Relaxed point defects in Ag2Zn2W2O9 (P-3c1)

Each is one defect in a periodic cell, named by the atoms that it adds and removes. Nearby atoms may have rearranged, and its site needn't be the most stable one. Unless it was free, the lattice is the bulk crystal's, which may come from another functional.

W in place of one O atom (Ag16O71W17Zn16, charge +2), loosely relaxed in r2SCAN:
120
Lattice="10.4858 0 0 5.2429 9.081 0 0 0 15.5842" pbc="T T T"
Ag 5.473 3.04 0.222
Ag 13.206 7.638 0.21
Ag 10.766 3.197 0.435
Ag 7.917 7.629 0.42
O 3.363 3.14 1.418
O 11.292 7.669 1.536
O 6.365 1.372 1.632
O 8.673 3.03 1.571
O 6.376 4.731 1.568
O 8.958 5.849 1.617
O 5.984 7.605 1.563
O 8.957 0.196 1.697
O 3.751 0.28 1.653
O 11.617 4.869 1.737
O 3.745 5.911 1.67
O 1.095 1.323 1.79
W 5.403 0.044 2.348
W 7.993 4.518 2.332
W 2.8 4.534 2.365
W 5.349 9.041 2.438
Zn 7.994 1.516 3.115
Zn 5.376 6.014 3.098
Zn 2.746 1.475 3.17
Zn 10.632 6.04 3.195
O 2.016 3.238 3.828
O 6.819 0.019 3.917
O 4.623 1.281 3.925
O 7.241 3.247 3.868
O 4.201 4.515 3.898
O 9.446 4.51 3.872
O 7.239 5.795 3.864
O 4.66 7.747 3.886
O 9.889 7.784 3.851
O 9.851 1.238 3.983
O 12.524 5.835 3.987
O 6.829 9.021 3.97
Zn 10.603 2.983 4.613
Zn 8.026 7.509 4.616
Zn 13.224 7.582 4.629
Zn 5.354 3.004 4.686
W 2.712 4.506 5.436
W 7.966 4.508 5.395
W 10.572 9.059 5.429
W 5.411 8.988 5.487
O 3.683 3.134 6.116
O 11.55 4.221 6.108
O 6.345 4.302 6.145
O 8.647 6.013 6.121
O 14.218 8.673 6.124
O 8.928 8.839 6.123
O 8.956 3.223 6.165
O 6.342 7.663 6.241
O 11.529 7.731 6.172
O 11.199 1.384 6.321
O 5.921 1.455 6.28
O 13.806 5.892 6.372
Ag 8.007 1.392 7.134
Ag 2.732 1.487 7.528
Ag 5.289 5.972 7.526
Ag 10.587 5.994 7.472
Ag 8.102 7.433 7.934
Ag 5.108 3.007 8.035
Ag 10.499 3.131 8.006
Ag 13.126 7.513 8.026
O 9.578 1.211 9.106
O 6.86 9.047 9.134
O 6.604 0.024 9.29
O 6.822 5.84 9.289
O 1.89 2.986 9.431
O 7.031 3.033 9.368
O 4.097 4.731 9.439
O 9.339 4.656 9.444
O 11.943 5.822 9.429
O 4.465 7.559 9.503
O 4.086 1.236 9.661
O 9.611 7.533 9.677
Zn 7.837 1.385 9.941
W 5.349 9.06 10.011
W 7.689 4.551 10.134
W 12.958 4.523 10.167
W 10.381 9.008 10.318
Zn 10.374 5.964 10.905
Zn 5.019 6.113 10.933
Zn 2.537 1.577 10.97
O 8.585 0.3 11.549
O 11.108 1.236 11.486
O 8.434 3.207 11.738
O 3.256 3.27 11.719
O 11.493 4.467 11.731
O 6.245 4.661 11.662
O 8.489 5.773 11.654
O 13.645 5.79 11.699
O 5.747 7.868 11.654
O 5.91 1.344 11.764
O 11.058 7.825 11.853
O 3.59 0.024 11.979
Zn 5.15 3.142 12.342
Zn 12.851 7.43 12.576
Zn 10.404 2.983 12.677
Zn 7.386 7.927 12.796
W 7.948 1.58 12.905
W 10.047 0.196 13.08
W 7.822 4.777 13.171
W 13.02 4.517 13.253
W 4.996 0.099 13.365
O 14.447 7.764 13.715
O 6.85 0.188 13.837
O 6.979 3.202 13.823
O 4.181 4.375 13.948
O 1.157 0.154 14.023
O 12.029 3.193 13.996
O 9.392 4.554 13.958
O 12.336 5.997 14.022
O 7.105 6.24 13.953
O 4.48 1.611 14.129
O 9.574 7.9 14.376
Ag 5.147 6.133 15.308
Ag 2.477 1.426 15.416
Ag 8.851 1.417 15.372
Ag 10.533 6.03 15.457

W in place of one O atom (Ag16O71W17Zn16, charge +4), loosely relaxed in r2SCAN:
120
Lattice="10.4858 0 0 5.2429 9.081 0 0 0 15.5842" pbc="T T T"
Ag 5.373 2.928 0.222
Ag 13.172 7.52 0.361
Ag 10.858 3.236 0.46
Ag 7.965 7.611 0.462
O 3.341 3.132 1.425
O 8.742 3.002 1.524
O 6.412 4.609 1.477
O 8.972 0.188 1.645
O 3.743 0.273 1.625
O 6.374 1.347 1.588
O 8.972 5.808 1.573
O 5.991 7.6 1.583
O 11.242 7.637 1.562
O 11.649 4.912 1.71
O 1.109 1.307 1.777
O 3.799 5.887 1.776
W 5.393 0.06 2.337
W 7.999 4.47 2.278
W 2.787 4.51 2.405
W 5.345 9.03 2.436
Zn 8.002 1.498 3.122
Zn 2.722 1.463 3.171
Zn 5.35 6.023 3.195
Zn 10.622 6.062 3.178
O 2.013 3.247 3.839
O 7.268 3.246 3.833
O 7.222 5.799 3.785
O 6.807 0.027 3.889
O 4.597 1.292 3.885
O 9.446 4.526 3.866
O 4.637 7.783 3.9
O 9.866 7.81 3.872
O 9.859 1.267 3.962
O 4.187 4.507 3.951
O 12.503 5.842 3.99
O 6.816 9.024 3.989
Zn 10.595 3.015 4.607
Zn 8.001 7.505 4.554
Zn 13.188 7.597 4.634
Zn 5.366 3.002 4.652
W 7.965 4.545 5.352
W 10.536 9.078 5.411
W 2.687 4.535 5.462
W 5.377 9.036 5.488
O 11.51 4.261 6.11
O 6.318 4.35 6.059
O 8.585 6.079 6.079
O 14.178 8.737 6.108
O 5.926 1.515 6.174
O 3.636 3.177 6.179
O 8.913 3.283 6.208
O 11.515 7.784 6.184
O 8.924 8.912 6.171
O 11.146 1.443 6.322
O 6.296 7.731 6.297
O 13.76 5.944 6.381
Ag 7.97 1.44 7.119
Ag 5.301 5.968 7.426
Ag 10.515 6.04 7.418
Ag 2.663 1.505 7.496
Ag 5.132 3.041 7.937
Ag 7.995 7.624 7.932
Ag 10.437 3.207 7.998
Ag 13.117 7.582 7.981
O 6.753 0.126 9.337
O 9.528 1.436 9.342
O 1.888 3.032 9.363
O 6.936 3.287 9.375
O 4.125 4.802 9.419
O 11.947 5.846 9.372
O 6.75 6.09 9.4
O 1.582 0.207 9.472
O 9.679 7.597 9.529
O 14.934 7.74 9.453
O 4.213 1.317 9.55
O 9.285 4.753 9.65
Zn 7.733 1.662 10.016
W 12.955 4.56 10.109
W 10.442 0.117 10.176
W 7.583 4.761 10.201
W 10.435 9.056 10.219
Zn 4.955 6.192 10.725
Zn 2.534 1.57 10.785
Zn 10.362 6.03 10.899
O 8.715 0.022 11.709
O 5.971 1.34 11.742
O 3.227 3.245 11.654
O 11.542 4.544 11.676
O 13.72 5.792 11.667
O 5.786 7.794 11.703
O 3.645 0.056 11.82
O 11.007 1.272 11.782
O 8.477 2.783 11.804
O 6.371 4.527 11.781
O 8.4 5.86 11.833
O 11.056 7.807 11.778
Zn 5.082 3.061 12.332
Zn 12.875 7.393 12.46
Zn 7.625 7.677 12.483
Zn 10.519 3.064 12.578
W 7.934 1.41 12.973
W 13.055 4.499 13.213
W 15.481 8.991 13.212
W 4.962 0.028 13.268
W 7.751 4.641 13.326
O 6.831 0.11 13.827
O 9.443 4.358 13.827
O 7.006 3.014 13.904
O 4.222 4.318 13.881
O 14.498 7.707 13.931
O 12.06 3.185 13.965
O 12.378 5.998 13.957
O 6.658 8.863 13.961
O 4.44 1.515 14.064
O 9.488 7.795 14.188
O 7.114 5.911 14.337
Ag 9.026 1.419 15.341
Ag 2.44 1.362 15.394
Ag 10.545 6.034 15.403
Ag 5.094 5.953 15.466

W in place of one O atom (Ag16O71W17Zn16, charge +6), loosely relaxed in r2SCAN:
120
Lattice="10.4858 0 0 5.2429 9.081 0 0 0 15.5842" pbc="T T T"
Ag 5.27 3.2 0.095
Ag 13.161 7.593 0.081
O 9.275 0.044 1.15
O 8.774 3.037 1.289
O 6.327 1.367 1.386
O 3.455 3.116 1.553
O 6.45 4.665 1.585
O 11.71 4.837 1.586
O 3.905 5.935 1.628
O 11.33 7.669 1.599
O 1.215 1.331 1.867
O 8.888 5.879 1.88
O 8.957 9.075 1.932
O 6.573 7.772 2.003
W 2.851 4.638 2.32
W 5.69 0.114 2.388
W 10.469 0.159 2.383
W 7.965 4.135 2.364
W 8.289 7.47 2.697
Zn 2.938 1.73 2.929
Zn 10.727 5.769 3.141
Zn 5.431 5.905 3.072
O 9.752 1.189 3.795
O 7.219 3.125 3.788
O 2.065 3.282 3.846
O 9.478 4.359 3.835
O 7.36 5.794 3.836
O 4.915 7.824 3.841
O 4.688 1.264 3.874
O 4.239 4.54 3.904
O 12.532 5.811 3.891
O 9.801 7.664 3.894
O 12.119 9.038 3.896
Zn 10.708 2.95 4.687
Zn 7.936 1.514 4.788
Zn 5.298 3.076 4.802
Zn 12.97 7.41 4.946
Zn 7.788 7.618 5.335
W 5.225 0.033 5.433
W 2.729 4.451 5.44
W 8.04 4.586 5.372
W 5.165 8.869 5.459
O 0.831 1.281 5.805
O 8.845 3.035 5.958
O 6.393 4.371 5.997
O 13.949 8.984 6.044
O 6.148 1.464 6.061
O 11.576 4.224 6.124
O 11.359 7.733 6.138
O 3.748 3.185 6.209
O 8.677 6.016 6.229
O 13.782 6.016 6.176
O 8.881 9.045 6.234
O 6.088 7.659 6.386
Ag 2.545 1.486 7.646
Ag 5.104 5.811 7.598
Ag 10.484 6.08 7.705
Ag 7.587 1.618 7.804
Ag 10.393 3.117 7.947
Ag 13.062 7.54 8.229
Ag 5.086 3.023 8.342
Ag 7.737 7.635 8.396
O 9.528 1.246 8.929
O 6.86 5.662 9.047
O 1.913 3.184 9.09
O 4.604 7.575 9.342
O 6.707 0.135 9.4
O 9.408 4.624 9.394
O 1.563 0.287 9.474
O 4.13 4.852 9.505
O 11.982 5.917 9.468
O 9.691 7.589 9.505
O 4.13 1.303 9.565
O 7.126 2.914 9.62
W 10.319 0.094 10.022
W 12.951 4.515 10.121
W 7.759 4.553 10.106
W 10.407 9.067 10.262
Zn 10.393 6.086 10.912
Zn 2.542 1.453 10.984
Zn 5.027 6.12 10.977
Zn 7.641 1.638 11.22
O 8.871 0.137 11.465
O 11.087 1.315 11.579
O 3.178 3.264 11.565
O 6.265 4.642 11.582
O 8.486 5.844 11.557
O 5.815 7.866 11.639
O 11.514 4.568 11.654
O 13.641 5.889 11.747
O 5.78 1.319 11.786
O 8.515 3.351 11.771
O 11.083 7.826 11.757
O 8.868 9.04 11.875
Zn 7.66 7.538 12.202
Zn 5.101 3.131 12.301
Zn 10.393 3.048 12.356
Zn 12.994 7.706 12.361
W 10.382 0.089 13.11
W 7.771 4.634 13.178
W 12.966 4.616 13.178
W 10.297 9.071 13.363
O 7.03 6.216 13.748
O 9.619 1.587 13.767
O 11.961 3.223 13.819
O 4.136 4.251 13.806
O 14.582 7.844 13.764
O 6.762 3.362 13.924
O 12.014 8.879 13.911
O 1.396 0 14.064
O 9.295 4.581 14.083
O 4.519 1.462 14.207
O 12.421 5.945 14.214
O 9.457 7.788 14.286
Ag 5.091 6.058 15.035
Ag 7.772 1.533 15.091
Ag 2.508 1.661 15.257
Ag 10.438 6.061 15.412
Ag 7.58 7.614 15.52
Ag 10.579 3.122 15.578

W in place of one O atom (Ag16O71W17Zn16, charge -2), loosely relaxed in r2SCAN:
120
Lattice="10.4858 0 0 5.2429 9.081 0 0 0 15.5842" pbc="T T T"
Ag 8.297 1.179 0.021
Ag 5.306 3.09 0.119
Ag 7.876 7.531 0.211
Ag 13.26 7.464 0.253
O 6.241 1.297 1.418
O 3.345 3.056 1.535
O 3.68 0.156 1.631
O 8.888 5.805 1.615
O 11.248 7.585 1.628
O 6.288 4.669 1.697
O 11.552 4.785 1.667
O 3.682 5.848 1.706
O 5.982 7.555 1.672
O 1.063 1.269 1.768
O 8.547 2.951 1.774
O 8.904 0.098 1.877
W 5.352 0.042 2.301
W 2.674 4.491 2.368
W 7.939 4.506 2.405
W 5.349 9.025 2.491
Zn 2.684 1.485 3.085
Zn 5.298 6 3.104
Zn 10.567 6.032 3.099
Zn 8.02 1.539 3.264
O 6.786 0.051 3.846
O 4.563 1.274 3.836
O 1.957 3.237 3.868
O 4.146 4.513 3.949
O 9.396 4.534 3.927
O 7.175 5.786 3.933
O 9.83 7.779 3.877
O 9.869 1.265 4.041
O 7.173 3.247 4.003
O 12.462 5.826 3.972
O 4.617 7.739 3.998
O 6.797 9.018 4.02
Zn 5.28 3.013 4.706
Zn 10.559 3.035 4.681
Zn 7.971 7.497 4.673
Zn 13.18 7.592 4.67
W 10.514 9.062 5.366
W 2.676 4.543 5.456
W 7.9 4.53 5.484
W 5.366 9.022 5.552
O 5.905 1.508 6.107
O 11.512 4.272 6.139
O 11.528 7.775 6.107
O 8.907 8.906 6.14
O 3.634 3.176 6.162
O 8.907 3.234 6.226
O 8.613 6.05 6.152
O 14.174 8.778 6.195
O 6.31 4.376 6.283
O 6.307 7.71 6.315
O 11.198 1.429 6.353
O 13.743 5.967 6.359
Ag 7.877 1.43 7.32
Ag 5.17 6.056 7.615
Ag 10.54 6.084 7.562
Ag 2.675 1.569 7.661
Ag 8.151 7.661 8.013
Ag 5.175 2.878 8.06
Ag 10.476 3.094 8.085
Ag 13.014 7.582 8.138
O 6.924 5.979 9.145
O 1.495 0.029 9.172
O 7.179 3.181 9.191
O 6.69 0.163 9.293
O 9.496 1.224 9.27
O 4.115 4.625 9.303
O 9.435 4.739 9.406
O 12.025 5.795 9.447
O 1.834 3.003 9.553
O 4.485 7.478 9.559
O 9.788 7.547 9.561
O 4.15 1.384 9.671
W 7.733 4.7 10.043
W 5.258 9.017 10.115
Zn 7.755 1.543 10.168
W 13.067 4.527 10.189
W 5.149 0.008 10.365
Zn 10.418 6.056 10.903
Zn 2.637 1.531 11.07
Zn 5.108 6.113 11.218
O 0.734 1.201 11.536
O 6.308 4.589 11.491
O 8.559 3.223 11.55
O 8.526 5.78 11.62
O 8.8 0.207 11.675
O 6.326 1.505 11.671
O 13.705 5.846 11.651
O 11.214 7.74 11.73
O 5.789 7.865 11.74
O 3.284 3.319 11.754
O 11.539 4.494 11.82
O 8.706 8.924 11.751
Zn 10.467 2.909 12.1
Zn 5.229 3.182 12.469
Zn 12.991 7.579 12.594
Zn 7.613 7.605 12.788
W 5.109 0.118 13.017
W 8.057 1.703 12.982
W 8.059 4.485 13.131
W 10.186 0.167 13.209
W 13.048 4.576 13.297
O 4.465 1.675 13.673
O 6.89 0.11 13.803
O 7.078 5.956 13.848
O 6.817 3.183 13.898
O 4.271 4.556 13.865
O 14.588 7.773 13.906
O 1.372 0.005 14.049
O 12.397 6.108 13.982
O 9.47 7.91 13.999
O 9.497 4.735 14.113
O 12.335 3.366 14.373
Ag 10.304 2.525 14.677
Ag 5.366 6.081 15.318
Ag 2.637 1.355 15.361
Ag 10.518 6.313 15.383

W in place of one O atom (Ag16O71W17Zn16, charge +3, atomic moments summing to 0.9 μB), loosely relaxed in r2SCAN:
120
Lattice="10.4858 0 0 5.2429 9.081 0 0 0 15.5842" pbc="T T T"
Ag 5.447 3.004 0.243
Ag 13.19 7.615 0.269
Ag 10.807 3.213 0.432
Ag 7.924 7.646 0.485
O 3.342 3.179 1.381
O 8.673 3.041 1.526
O 5.962 7.613 1.546
O 11.245 7.688 1.49
O 3.738 0.336 1.65
O 6.371 1.374 1.627
O 6.369 4.729 1.558
O 8.952 5.847 1.602
O 8.948 0.215 1.691
O 11.603 4.907 1.741
O 3.736 5.931 1.697
O 1.076 1.331 1.762
W 5.39 0.056 2.338
W 7.989 4.513 2.314
W 2.782 4.546 2.368
W 5.341 9.05 2.43
Zn 7.985 1.52 3.123
Zn 5.372 6.022 3.109
Zn 2.735 1.482 3.174
Zn 10.62 6.042 3.23
O 2.009 3.246 3.813
O 7.236 3.253 3.849
O 9.88 7.798 3.832
O 6.809 0.023 3.899
O 4.623 1.293 3.922
O 4.188 4.526 3.897
O 9.435 4.51 3.86
O 7.238 5.803 3.852
O 4.648 7.762 3.884
O 9.849 1.248 3.98
O 12.514 5.841 4
O 6.818 9.035 3.954
Zn 10.597 2.993 4.603
Zn 8.019 7.518 4.611
Zn 13.212 7.597 4.627
Zn 5.345 3.022 4.673
W 2.703 4.514 5.438
W 7.961 4.516 5.382
W 10.571 9.077 5.419
W 5.398 9.004 5.476
O 3.675 3.133 6.099
O 8.943 3.22 6.148
O 11.539 4.213 6.1
O 6.338 4.304 6.128
O 8.636 6.013 6.128
O 11.529 7.739 6.148
O 14.212 8.686 6.127
O 8.928 8.845 6.114
O 6.345 7.679 6.221
O 11.195 1.386 6.331
O 5.935 1.454 6.287
O 13.791 5.876 6.41
Ag 8.014 1.411 7.176
Ag 10.574 6.003 7.441
Ag 2.728 1.487 7.518
Ag 5.304 5.984 7.489
Ag 8.058 7.51 7.921
Ag 5.117 3.014 8
Ag 10.498 3.116 7.986
Ag 13.144 7.538 8.006
O 9.587 1.241 9.214
O 1.644 0.041 9.302
O 6.648 0.039 9.3
O 6.849 5.861 9.28
O 1.898 2.991 9.444
O 7.034 3.048 9.386
O 11.995 5.831 9.375
O 9.363 4.631 9.473
O 4.153 4.727 9.453
O 4.521 7.567 9.506
O 4.124 1.263 9.633
O 9.633 7.542 9.634
Zn 7.838 1.412 10.032
W 12.991 4.535 10.141
W 7.695 4.57 10.123
W 5.327 9.063 10.098
W 10.393 9.025 10.28
Zn 10.387 5.998 10.835
Zn 2.521 1.568 10.949
Zn 5.067 6.086 10.92
O 8.594 0.198 11.632
O 11.047 1.26 11.634
O 3.247 3.269 11.713
O 11.518 4.544 11.679
O 6.298 4.593 11.676
O 8.519 5.691 11.675
O 13.696 5.79 11.692
O 5.768 7.845 11.721
O 5.931 1.33 11.752
O 8.501 3.032 11.787
O 11.037 7.831 11.842
O 3.577 0.022 11.929
Zn 5.12 3.106 12.365
Zn 10.455 3.067 12.498
Zn 12.852 7.418 12.514
Zn 7.455 7.883 12.807
W 7.89 1.525 12.951
W 10.074 0.114 13.168
W 13.02 4.526 13.241
W 7.804 4.742 13.203
W 4.97 0.066 13.336
O 6.947 3.161 13.826
O 14.45 7.739 13.783
O 6.81 0.143 13.855
O 11.981 3.196 13.915
O 9.388 4.482 13.946
O 4.158 4.373 13.972
O 12.32 6.014 13.983
O 7.115 6.195 13.987
O 1.201 0.086 14.051
O 4.462 1.603 14.058
O 9.484 7.889 14.334
Ag 8.891 1.437 15.363
Ag 2.495 1.458 15.414
Ag 10.516 6.028 15.438
Ag 5.148 6.078 15.367

W in place of one O atom (Ag16O71W17Zn16, charge +1, atomic moments summing to 1 μB), loosely relaxed in r2SCAN:
120
Lattice="10.4858 0 0 5.2429 9.081 0 0 0 15.5842" pbc="T T T"
Ag 5.45 3.029 0.211
Ag 13.199 7.644 0.191
Ag 10.757 3.176 0.428
Ag 7.891 7.618 0.353
O 3.36 3.133 1.458
O 11.28 7.663 1.543
O 3.73 0.27 1.641
O 6.341 1.368 1.634
O 8.646 3.03 1.585
O 6.355 4.735 1.575
O 8.945 5.854 1.618
O 5.985 7.605 1.564
O 8.938 0.19 1.738
O 11.605 4.862 1.726
O 3.729 5.915 1.671
O 1.078 1.325 1.768
W 5.378 0.041 2.345
W 7.973 4.524 2.334
W 2.785 4.547 2.372
W 5.352 9.041 2.438
Zn 7.976 1.518 3.12
Zn 5.358 6.018 3.109
Zn 2.728 1.49 3.161
Zn 10.611 6.045 3.178
O 1.994 3.247 3.845
O 6.8 0.012 3.917
O 4.601 1.283 3.914
O 7.221 3.251 3.872
O 4.186 4.518 3.905
O 9.429 4.517 3.876
O 7.223 5.801 3.869
O 4.64 7.751 3.893
O 9.865 7.788 3.853
O 9.844 1.248 3.987
O 12.5 5.834 3.979
O 6.81 9.038 3.957
Zn 10.583 2.998 4.621
Zn 7.994 7.519 4.633
Zn 13.206 7.581 4.644
Zn 5.337 3.003 4.69
W 2.687 4.506 5.442
W 7.951 4.509 5.402
W 10.561 9.056 5.425
W 5.371 9.015 5.484
O 3.665 3.149 6.134
O 11.532 4.233 6.132
O 8.635 6.006 6.137
O 14.191 8.709 6.138
O 8.916 8.85 6.122
O 5.924 1.462 6.247
O 8.934 3.21 6.158
O 6.33 4.313 6.152
O 6.321 7.671 6.194
O 11.507 7.729 6.185
O 11.192 1.395 6.327
O 13.79 5.916 6.342
Ag 7.965 1.411 7.251
Ag 5.251 6.001 7.532
Ag 10.559 5.989 7.522
Ag 2.723 1.497 7.554
Ag 8.041 7.465 7.928
Ag 5.122 3 8.045
Ag 10.457 3.092 8.045
Ag 13.106 7.505 8.054
O 6.768 9.071 9.076
O 9.477 1.201 9.165
O 6.827 5.836 9.241
O 6.615 0.067 9.271
O 7.073 3.046 9.335
O 1.866 2.97 9.446
O 4.08 4.693 9.416
O 9.36 4.683 9.459
O 11.945 5.806 9.459
O 4.454 7.511 9.513
O 4.072 1.239 9.64
O 9.644 7.531 9.586
W 5.294 9.046 10.018
Zn 7.777 1.414 10.15
W 7.692 4.569 10.12
W 12.962 4.494 10.18
W 10.373 8.999 10.273
Zn 2.556 1.568 11.021
Zn 10.385 5.95 10.953
Zn 5.025 6.102 10.971
O 11.148 1.19 11.466
O 8.67 0.147 11.581
O 6.244 4.66 11.63
O 8.478 5.836 11.648
O 5.789 7.833 11.639
O 6.012 1.343 11.715
O 3.283 3.277 11.733
O 8.418 3.28 11.725
O 13.655 5.794 11.692
O 11.502 4.44 11.762
O 11.069 7.809 11.8
O 3.654 0.018 11.913
Zn 5.185 3.117 12.4
Zn 12.944 7.512 12.491
Zn 7.473 7.854 12.706
Zn 10.433 2.935 12.788
W 8.034 1.605 12.91
W 10.134 0.171 13.087
W 7.854 4.741 13.166
W 5.084 0.071 13.327
W 13.034 4.555 13.26
O 6.882 0.116 13.824
O 6.926 3.236 13.818
O 14.536 7.751 13.763
O 7.12 6.217 13.922
O 1.289 0.134 13.966
O 4.539 1.629 14.008
O 12.076 3.227 14.042
O 4.189 4.42 13.969
O 9.423 4.553 13.971
O 12.346 6.047 13.993
O 9.582 7.917 14.345
Ag 5.167 6.167 15.291
Ag 2.546 1.426 15.386
Ag 8.891 1.36 15.375
Ag 10.535 6.035 15.443

W in place of one O atom (Ag16O71W17Zn16, charge +5, atomic moments summing to 1 μB), loosely relaxed in r2SCAN:
120
Lattice="10.4858 0 0 5.2429 9.081 0 0 0 15.5842" pbc="T T T"
Ag 10.622 3.08 0.046
Ag 5.251 3.171 0.097
Ag 13.121 7.586 0.097
O 9.22 0.051 1.204
O 6.25 1.325 1.336
O 8.766 3.022 1.314
O 6.457 4.649 1.517
O 3.433 3.083 1.555
O 11.679 4.795 1.571
O 3.869 5.908 1.628
O 11.294 7.612 1.626
O 1.176 1.321 1.89
O 8.849 5.906 1.873
O 8.934 9.069 1.945
O 6.416 7.72 2.024
W 2.818 4.606 2.316
W 5.658 0.087 2.389
W 10.451 0.115 2.406
W 7.938 4.14 2.354
W 8.227 7.449 2.742
Zn 2.917 1.689 2.938
Zn 10.703 5.837 3.103
Zn 5.371 5.968 3.098
O 7.201 3.123 3.769
O 9.452 4.412 3.83
O 7.263 5.759 3.829
O 12.164 9.054 3.847
O 9.81 1.209 3.858
O 4.692 1.267 3.872
O 2.058 3.273 3.851
O 4.227 4.53 3.894
O 12.515 5.795 3.862
O 9.854 7.735 3.914
O 4.734 7.832 3.92
Zn 7.947 1.52 4.745
Zn 10.688 2.986 4.674
Zn 5.279 3.048 4.788
Zn 13.085 7.437 4.807
Zn 7.755 7.694 5.33
W 2.723 4.471 5.428
W 7.996 4.614 5.358
W 10.501 9.057 5.416
W 5.173 8.934 5.511
O 0.818 1.353 5.909
O 8.822 3.069 5.938
O 6.172 1.452 5.995
O 6.362 4.355 6.01
O 11.562 4.277 6.112
O 13.802 6.039 6.128
O 11.476 7.731 6.108
O 13.973 9.053 6.118
O 3.723 3.203 6.218
O 8.621 6.043 6.223
O 8.956 9.005 6.297
O 6.083 7.714 6.447
Ag 2.551 1.499 7.642
Ag 5.116 5.816 7.589
Ag 10.509 6.077 7.661
Ag 7.609 1.647 7.768
Ag 10.392 3.111 7.926
Ag 13.078 7.538 8.153
Ag 5.109 3.012 8.287
Ag 7.78 7.625 8.355
O 9.536 1.256 8.972
O 1.893 3.162 9.147
O 6.836 5.705 9.122
O 4.593 7.569 9.349
O 6.726 0.134 9.367
O 9.399 4.643 9.365
O 1.572 0.259 9.482
O 4.14 1.293 9.533
O 4.141 4.822 9.486
O 12.01 5.915 9.458
O 9.724 7.576 9.496
O 7.131 2.93 9.595
W 10.329 0.08 10.035
W 12.967 4.517 10.129
W 7.768 4.558 10.113
W 10.43 9.072 10.236
Zn 10.407 6.085 10.903
Zn 2.548 1.461 10.973
Zn 5.055 6.102 10.967
Zn 7.665 1.63 11.185
O 8.882 0.122 11.488
O 11.097 1.311 11.59
O 3.2 3.265 11.587
O 6.28 4.621 11.605
O 8.504 5.838 11.572
O 5.806 1.314 11.743
O 11.519 4.568 11.661
O 13.665 5.879 11.739
O 11.1 7.827 11.749
O 5.827 7.853 11.652
O 8.53 3.34 11.755
O 8.884 9.035 11.845
Zn 7.676 7.538 12.215
Zn 5.11 3.113 12.348
Zn 10.406 3.048 12.386
Zn 13.01 7.687 12.387
W 10.399 0.083 13.12
W 7.785 4.613 13.181
W 12.978 4.613 13.185
W 10.312 9.074 13.329
O 9.649 1.585 13.791
O 11.997 3.215 13.841
O 4.145 4.296 13.84
O 7.06 6.194 13.764
O 14.601 7.846 13.799
O 6.779 3.342 13.932
O 12.024 8.899 13.903
O 4.524 1.511 14.097
O 9.322 4.536 14.072
O 6.671 9.074 14.051
O 12.391 5.968 14.168
O 9.465 7.826 14.284
Ag 7.799 1.528 15.125
Ag 5.106 6.074 15.087
Ag 2.555 1.612 15.281
Ag 10.411 6.061 15.399
Ag 7.561 7.577 15.545

W in place of one Zn atom (Ag16O72W17Zn15, charge +4), loosely relaxed in r2SCAN:
120
Lattice="10.4858 0 0 5.2429 9.081 0 0 0 15.5842" pbc="T T T"
Ag 5.164 3.016 0.164
Ag 10.489 3.027 0.234
Ag 7.921 7.504 0.164
Ag 13.142 7.647 0.165
O 3.613 0.152 1.515
O 6.195 1.334 1.511
O 11.171 7.589 1.513
O 1.013 1.275 1.646
O 8.464 3.03 1.637
O 6.189 4.733 1.613
O 11.499 4.774 1.644
O 3.625 5.895 1.62
O 5.916 7.538 1.611
O 8.894 0.173 1.744
O 3.271 3.074 1.744
O 8.813 5.835 1.75
W 10.489 9.079 2.253
W 7.777 4.512 2.369
W 13.128 4.627 2.374
W 5.311 9.019 2.373
Zn 2.662 1.464 2.897
Zn 7.804 1.506 2.9
Zn 10.515 6.111 2.901
Zn 5.243 6.058 3.022
O 6.709 0.069 3.807
O 4.449 1.239 3.807
O 9.814 7.775 3.807
O 9.819 1.523 3.905
O 12.119 3.202 3.91
O 9.513 4.35 3.911
O 7.106 3.317 3.951
O 4.057 4.521 3.985
O 7.155 5.796 3.98
O 12.428 5.813 3.955
O 14.997 7.835 3.98
O 6.68 9.027 3.958
Zn 5.18 2.919 4.619
Zn 7.992 7.565 4.614
Zn 13.046 7.675 4.62
W 10.484 3.023 4.835
W 5.241 -0.001 5.364
W 7.749 4.545 5.487
W 2.682 4.631 5.49
W 5.293 8.977 5.488
O 5.847 1.536 6.08
O 11.103 1.608 6.088
O 3.524 3.211 6.147
O 8.946 3.193 6.088
O 11.396 4.272 6.085
O 8.557 5.988 6.14
O 11.51 7.786 6.079
O 8.851 8.836 6.08
O 14.121 8.955 6.132
O 6.287 4.354 6.418
O 13.731 5.991 6.427
O 6.178 7.808 6.434
Ag 2.65 1.528 7.585
Ag 7.853 1.466 7.581
Ag 10.456 6.074 7.583
Ag 5.234 6.045 7.728
Ag 5.255 2.952 8.146
Ag 7.926 7.616 8.138
Ag 13.032 7.6 8.151
Ag 10.479 3.033 8.347
O 1.589 0.213 9.358
O 6.863 0.217 9.395
O 4.252 1.295 9.38
O 9.461 1.283 9.418
O 2.018 3.006 9.428
O 7.261 3.06 9.35
O 4.26 4.705 9.427
O 9.497 4.792 9.437
O 12.132 5.806 9.354
O 6.906 5.874 9.41
O 4.57 7.576 9.422
O 9.862 7.577 9.374
W 10.482 9.08 10.147
W 2.63 4.539 10.165
W 7.856 4.549 10.161
W 5.239 9.07 10.162
Zn 2.61 1.523 10.962
Zn 7.874 1.514 10.96
Zn 10.481 6.039 10.962
Zn 5.239 6.055 10.973
O 3.77 0.008 11.664
O 5.982 1.272 11.671
O 11.209 1.276 11.688
O 3.365 3.259 11.713
O 8.607 3.266 11.685
O 6.398 4.546 11.673
O 11.639 4.529 11.688
O 3.353 5.808 11.681
O 8.593 5.82 11.716
O 5.978 7.804 11.677
O 11.216 7.794 11.663
O 14.256 9.075 11.71
Zn 5.254 3.024 12.423
Zn 7.862 7.58 12.427
Zn 13.095 7.559 12.423
Zn 10.483 3.026 12.454
W 5.242 0 13.199
W 10.477 0.002 13.222
W 2.619 4.531 13.224
W 7.87 4.544 13.222
O 6.854 3.236 13.932
O 9.512 7.764 13.945
O 6.87 8.856 13.943
O 4.59 1.489 13.966
O 9.868 1.5 14.014
O 12.109 3.25 14.005
O 4.235 4.334 13.993
O 9.475 4.315 14.007
O 7.229 6.031 14.004
O 12.483 6.056 13.953
O 14.745 7.78 13.988
O 12.108 8.889 13.951
Ag 2.6 1.498 15.195
Ag 7.857 1.536 15.191
Ag 10.5 6.045 15.194
Ag 5.235 6.054 15.196
